Relaxed structures from a DFT study of a free-standing (101) film of 6 cation layers cut from tetragonal (P42/nmc) HfO2; indexed on a 3.6 × 3.6 × 5.2 Å cell, bare, doped with 1 Ca for Hf and 1 O vacancy per 45 Å² cell

They can include metastable forms, forms that only their symmetry keeps from distorting, and reference structures, such as a clean host or a free molecule. Many lattices were held, and may come from another functional. Learned potentials proposed many of the starting structures, and made any amorphous part.

A film (1 Ca, 23 Hf and 47 O atoms), relaxed in r2SCAN+rVV10:
71
Lattice="7.1306 0 0 3.5653 6.2695 0 0 0 30.7" pbc="T T F"
O 10.146 5.962 7.003
O 3.536 0.293 7.099
O 5.534 3.476 7.22
O 8.891 3.452 7.631
Hf 5.446 1.1 7.881
Hf 3.773 4.363 7.961
Hf 7.119 4.609 8.011
Hf 2.082 1.433 8.212
O 5.326 5.687 8.673
O 7.172 1.632 8.8
O 3.853 2.309 8.769
O 8.437 5.875 9.154
O 6.656 3.975 9.902
O 3.528 4.541 9.98
O 2.07 1.43 10.282
Hf 5.443 5.506 10.832
O 5.366 1.562 10.937
Hf 7.336 2.311 10.913
Hf 3.666 2.658 11.014
Hf 9.117 5.721 11.112
O 8.9 3.696 11.589
O 0.282 0.282 11.66
O 7.141 5.883 11.787
O 4.875 3.966 12.077
O 3.075 1.993 12.873
O 7.097 2.548 12.949
O 9.175 5.728 13.257
Hf 8.985 3.532 13.774
Hf 3.767 0.344 13.894
O 5.344 5.865 13.904
Hf 7.196 0.67 13.995
Hf 5.539 3.747 14.067
O 5.319 1.735 14.565
O 7.388 4.571 14.62
O 3.562 3.921 14.731
O 1.293 1.995 15.044
O 6.609 0.026 15.852
O 3.527 0.579 15.914
O 5.591 3.751 16.218
Hf 5.402 1.561 16.775
O 8.902 3.901 16.836
Hf 3.748 4.631 16.839
Hf 7.191 4.964 16.931
Hf 1.946 1.798 17.024
O 5.294 6.032 17.47
O 3.792 2.607 17.583
O 7.12 1.953 17.711
O 4.814 0.012 18.017
O 6.65 4.353 18.807
O 3.519 4.884 18.884
O 1.995 1.777 19.198
Hf 5.383 5.884 19.612
O 5.319 1.893 19.748
Hf 7.274 2.662 19.868
Hf 3.613 3.016 19.931
Hf 9.004 6.031 20.022
O 8.829 3.988 20.422
O 7.355 0.527 20.647
O 3.408 0.153 20.721
O 5.019 4.349 20.887
O 3.564 2.604 21.912
O 6.959 2.706 21.905
O 8.958 6.047 22.074
Hf 3.62 0.677 22.768
Hf 7.019 0.769 22.831
Hf 5.266 3.755 22.816
Ca 8.85 3.829 22.796
O 1.76 1.309 23.365
O 6.765 5.021 23.363
O 3.843 5.058 23.415
O 5.304 1.749 23.697

A film (1 Ca, 23 Hf and 47 O atoms), relaxed in r2SCAN+rVV10:
71
Lattice="7.1306 0 0 3.5653 6.2695 0 0 0 30.4" pbc="T T F"
O 3.587 0.241 7.024
O 7.148 0.238 7.03
O 5.362 3.666 7.212
O 8.936 3.665 7.213
Hf 3.585 4.613 7.843
Hf 1.801 1.396 7.946
Hf 5.365 1.392 7.94
Hf 7.149 4.613 7.85
O 3.584 2.286 8.534
O 7.148 2.297 8.512
O 5.374 5.783 8.75
O 8.926 5.782 8.75
O 3.585 4.417 9.906
O 7.153 4.41 9.919
O 1.793 1.632 10.15
O 5.373 1.626 10.146
Hf 3.586 2.525 10.747
Hf 7.145 2.525 10.743
Hf 5.359 5.626 10.802
Hf 8.933 5.628 10.796
O 3.581 0.246 11.359
O 7.145 0.226 11.397
O 5.354 3.739 11.629
O 8.952 3.737 11.635
O 3.623 2.335 12.847
O 7.127 2.344 12.811
O 5.372 5.854 13.099
O 8.915 5.867 13.117
Hf 3.569 0.463 13.671
Hf 7.147 0.47 13.716
Hf 5.362 3.569 13.705
Hf 8.92 3.608 13.703
O 7.136 4.429 14.326
O 3.581 4.465 14.27
O 1.76 1.718 14.518
O 5.446 1.716 14.627
O 3.521 0.33 15.695
O 7.255 0.268 15.81
O 8.943 3.804 15.992
O 5.331 3.855 16.088
Hf 1.815 1.541 16.556
Hf 3.533 4.663 16.633
Hf 7.14 4.721 16.628
Hf 5.371 1.608 16.704
O 7.194 2.457 17.224
O 3.552 2.423 17.274
O 8.828 5.92 17.371
O 5.596 6.034 17.609
O 7.256 4.51 18.733
O 3.584 4.803 18.679
O 5.546 1.578 18.958
O 1.569 1.578 19.396
Hf 8.9 5.754 19.442
Hf 5.23 5.821 19.627
Ca 3.571 2.614 19.666
Hf 7.088 2.712 19.668
O 5.4 3.879 20.402
O 3.727 0.233 20.527
O 6.892 0.068 20.668
O 8.854 3.99 20.685
O 6.953 2.477 21.813
O 5.355 5.809 21.936
O 3.749 2.533 22.03
Hf 5.366 3.838 22.373
Hf 3.509 0.558 22.547
Hf 7.176 0.52 22.612
Hf 8.949 3.555 22.614
O 3.429 4.728 23.204
O 7.269 4.672 23.163
O 5.338 0.754 23.33
O 1.754 1.596 23.376

A film (1 Ca, 23 Hf and 47 O atoms), relaxed in r2SCAN+rVV10:
71
Lattice="7.1306 0 0 3.5653 6.2695 0 0 0 30.3" pbc="T T F"
O 3.538 0.253 6.988
O 7.112 0.253 6.993
O 5.332 3.67 7.178
O 8.901 3.688 7.166
Hf 3.547 4.624 7.807
Hf 7.119 4.626 7.808
Hf 1.776 1.392 7.9
Hf 5.341 1.418 7.911
O 3.545 2.304 8.486
O 7.129 2.309 8.481
O 5.332 5.792 8.712
O 8.89 5.794 8.71
O 3.556 4.428 9.872
O 7.105 4.426 9.877
O 1.769 1.626 10.117
O 5.339 1.651 10.098
Hf 3.548 2.538 10.705
Hf 7.126 2.538 10.704
Hf 5.335 5.64 10.765
Hf 8.9 5.629 10.756
O 7.104 0.246 11.345
O 3.566 0.251 11.338
O 5.327 3.738 11.595
O 8.902 3.752 11.586
O 3.514 2.356 12.789
O 7.152 2.359 12.784
O 5.338 5.877 13.046
O 8.897 5.833 13.088
Hf 3.558 0.481 13.642
Hf 7.111 0.481 13.642
Hf 5.334 3.595 13.652
Hf 8.899 3.597 13.687
O 3.581 4.449 14.283
O 7.087 4.443 14.291
O 1.762 1.691 14.533
O 5.338 1.734 14.479
O 3.626 0.319 15.689
O 7.04 0.315 15.694
O 8.902 3.823 15.969
O 5.331 3.734 16.079
Hf 1.767 1.54 16.564
Hf 5.333 1.565 16.573
Hf 3.56 4.716 16.596
Hf 7.107 4.717 16.597
O 3.501 2.349 17.29
O 7.164 2.353 17.284
O 5.337 5.934 17.315
O 8.893 5.93 17.404
O 3.43 4.509 18.674
O 7.238 4.505 18.678
O 5.334 1.724 18.863
O 1.767 1.84 19.245
Hf 8.898 5.748 19.427
Hf 3.601 2.656 19.566
Hf 7.062 2.653 19.567
Ca 5.334 5.823 19.559
O 5.332 3.721 20.355
O 3.833 0.384 20.51
O 6.835 0.385 20.509
O 8.906 4.084 20.65
O 3.619 2.601 21.788
O 7.051 2.603 21.784
O 5.334 5.777 21.915
Hf 5.334 3.821 22.3
Hf 3.489 0.578 22.494
Hf 7.18 0.578 22.494
Hf 8.901 3.594 22.565
O 3.366 4.791 23.128
O 7.305 4.791 23.127
O 5.335 1.016 23.201
O 1.768 1.614 23.312

A film (1 Ca, 23 Hf and 47 O atoms), relaxed in r2SCAN+rVV10:
71
Lattice="7.1306 0 0 3.5653 6.2695 0 0 0 30.6" pbc="T T F"
O 7.646 5.963 7.001
O 7.122 0.298 7.098
O 5.121 3.479 7.216
O 8.897 3.455 7.631
Hf 5.211 1.104 7.879
Hf 6.883 4.366 7.957
Hf 3.537 4.613 8.009
Hf 1.444 1.437 8.212
O 5.331 5.691 8.668
O 3.485 1.633 8.799
O 6.803 2.314 8.769
O 9.353 5.881 9.154
O 4.003 3.977 9.899
O 7.129 4.547 9.976
O 1.455 1.433 10.281
Hf 5.214 5.511 10.826
O 5.292 1.565 10.941
Hf 3.321 2.316 10.914
Hf 6.991 2.664 11.01
Hf 8.667 5.724 11.11
O 8.887 3.701 11.585
O 3.242 0.286 11.657
O 3.514 5.883 11.782
O 5.783 3.971 12.073
O 7.586 1.997 12.869
O 3.557 2.551 12.949
O 8.61 5.734 13.256
Hf 8.8 3.533 13.775
Hf 6.889 0.346 13.878
O 5.309 5.874 13.891
Hf 3.455 0.673 13.999
Hf 5.124 3.763 14.063
O 5.342 1.744 14.545
O 3.267 4.573 14.621
O 7.097 3.936 14.726
O 2.239 2.004 15.057
O 4.035 0.036 15.861
O 7.129 0.57 15.894
O 5.072 3.776 16.212
Hf 5.281 1.588 16.718
O 8.888 3.92 16.874
Hf 6.916 4.635 16.875
Hf 3.466 4.985 16.909
Hf 1.618 1.793 17.057
O 6.885 2.596 17.536
O 5.325 6.014 17.49
O 3.604 2.036 17.691
O 5.856 0.075 18.035
O 3.917 4.391 18.835
O 7.146 5.011 18.894
O 1.707 1.695 19.196
Hf 5.253 5.841 19.659
Hf 3.391 2.701 19.859
Ca 7.025 2.843 19.936
O 5.113 1.757 20.001
Hf 8.69 6.025 19.956
O 8.991 4.034 20.585
O 7.216 0.242 20.767
O 3.2 0.31 20.866
O 5.323 4.235 20.995
O 3.314 2.625 22.074
O 7.286 2.657 22.248
O 8.806 5.937 22.151
Hf 8.888 3.961 22.582
Hf 7.002 0.674 22.764
Hf 3.53 0.671 22.853
Hf 5.327 3.706 22.869
O 3.618 4.819 23.398
O 6.931 4.866 23.452
O 1.693 0.87 23.564
O 5.263 1.717 23.599

A film (1 Ca, 23 Hf and 47 O atoms), relaxed in r2SCAN+rVV10:
71
Lattice="7.1306 0 0 3.5653 6.2695 0 0 0 30.5" pbc="T T F"
O 3.563 1.101 7.004
O 7.11 0.509 7.302
O 5.227 3.748 7.263
O 9.021 3.752 7.274
Hf 1.871 1.616 8.026
Hf 5.249 1.603 8.037
Hf 7.119 4.547 7.968
Hf 3.565 4.847 7.968
O 7.119 2.658 8.597
O 5.625 5.867 8.598
O 8.599 5.87 8.643
O 3.575 2.652 8.991
O 3.555 5.23 10.012
O 7.092 4.577 10.143
O 1.536 1.451 10.203
O 5.584 1.465 10.262
Hf 5.418 5.688 10.772
Hf 8.808 5.66 10.81
Hf 7.147 2.658 10.867
Hf 3.571 2.471 11.024
O 3.562 0.454 11.388
O 9.047 3.662 11.411
O 5.181 3.724 11.596
O 5.069 6.23 12.696
O 7.012 2.216 12.813
O 9.066 5.995 12.864
O 3.621 2.342 13.075
Hf 3.449 0.408 13.803
Hf 5.305 3.432 13.81
Ca 8.907 3.595 13.775
O 6.883 4.654 13.93
Hf 7.104 0.431 13.981
O 3.766 4.632 14.464
O 5.429 1.618 14.728
O 1.78 1.39 14.762
O 3.76 0.134 15.833
O 7.039 0.256 16.083
O 5.424 3.718 16.149
O 8.899 3.774 16.151
Hf 3.605 4.567 16.711
Hf 5.351 1.424 16.82
Hf 1.751 1.489 16.797
Hf 7.163 4.633 16.897
O 3.547 2.332 17.342
O 7.16 2.383 17.433
O 5.451 5.877 17.624
O 8.829 5.836 17.75
O 3.642 4.472 18.815
O 7.085 4.457 18.94
O 5.35 1.722 19.092
O 1.792 1.666 19.155
Hf 7.135 2.55 19.71
Hf 3.574 2.595 19.707
Hf 5.351 5.676 19.745
Hf 8.912 5.679 19.787
O 3.589 0.313 20.369
O 7.114 0.304 20.359
O 5.317 3.78 20.619
O 8.957 3.791 20.569
O 3.542 2.414 21.764
O 7.168 2.427 21.753
O 5.35 5.926 21.957
O 8.919 5.886 22.018
Hf 3.564 0.53 22.56
Hf 7.137 0.548 22.573
Hf 5.348 3.596 22.669
Hf 8.925 3.582 22.653
O 3.582 4.535 23.304
O 7.123 4.536 23.291
O 1.779 1.685 23.496
O 5.368 1.695 23.462

A film (1 Ca, 23 Hf and 47 O atoms), relaxed in r2SCAN+rVV10:
71
Lattice="7.1306 0 0 3.5653 6.2695 0 0 0 30.9" pbc="T T F"
O 7.713 6.083 7.01
O 7.168 0.418 7.092
O 5.173 3.598 7.221
O 8.953 3.574 7.62
Hf 5.271 1.219 7.898
Hf 6.939 4.488 7.958
Hf 3.59 4.73 8.004
Hf 1.494 1.558 8.196
O 5.383 5.814 8.656
O 3.528 1.754 8.789
O 6.864 2.438 8.76
O 9.426 5.998 9.171
O 4.062 4.098 9.898
O 7.191 4.679 9.969
O 1.503 1.546 10.275
Hf 5.258 5.646 10.811
O 5.342 1.683 10.897
Hf 3.375 2.424 10.889
Hf 7.041 2.782 11.002
Hf 8.737 5.855 11.137
O 8.941 3.808 11.573
O 3.291 0.4 11.675
O 3.581 5.993 11.826
O 5.857 4.118 12.049
O 7.542 2.125 12.879
O 3.662 2.661 12.91
O 8.684 5.874 13.291
Hf 8.855 3.647 13.73
Hf 6.943 0.44 13.995
Hf 3.493 0.818 14.026
Hf 5.194 3.84 13.991
O 5.355 5.973 13.975
O 5.4 1.826 14.579
O 3.36 4.625 14.595
O 7.181 4.146 14.724
O 2.192 2.127 14.908
O 3.87 0.348 16.03
O 6.899 0.482 16.138
O 5.205 3.765 16.108
Hf 5.269 1.751 16.814
Hf 7.008 4.689 16.785
O 8.903 4.289 16.91
Ca 1.743 1.698 17.018
Hf 3.646 4.827 16.968
O 5.482 5.737 17.64
O 6.88 2.681 17.762
O 3.682 2.836 17.787
O 4.876 0.918 18.672
O 3.483 5.386 18.976
O 7.328 4.842 19.137
O 1.734 1.479 19.375
Hf 5.451 5.653 19.729
Hf 3.696 2.293 19.783
Hf 7.317 2.845 19.805
O 5.34 3.567 19.999
Hf 8.972 5.753 20.064
O 9.187 3.689 20.489
O 6.485 1.163 20.704
O 3.535 0.405 20.861
O 4.677 5.56 21.715
O 3.848 2.671 21.885
O 7.237 3.075 22.102
O 9.045 5.672 22.251
Hf 7.108 0.949 22.581
Hf 2.176 3.583 22.619
Hf 3.79 0.655 22.882
Hf 5.322 3.951 22.91
O 1.882 1.58 23.242
O 5.481 1.673 23.593
O 6.639 5.254 23.68
O 3.613 4.209 23.89
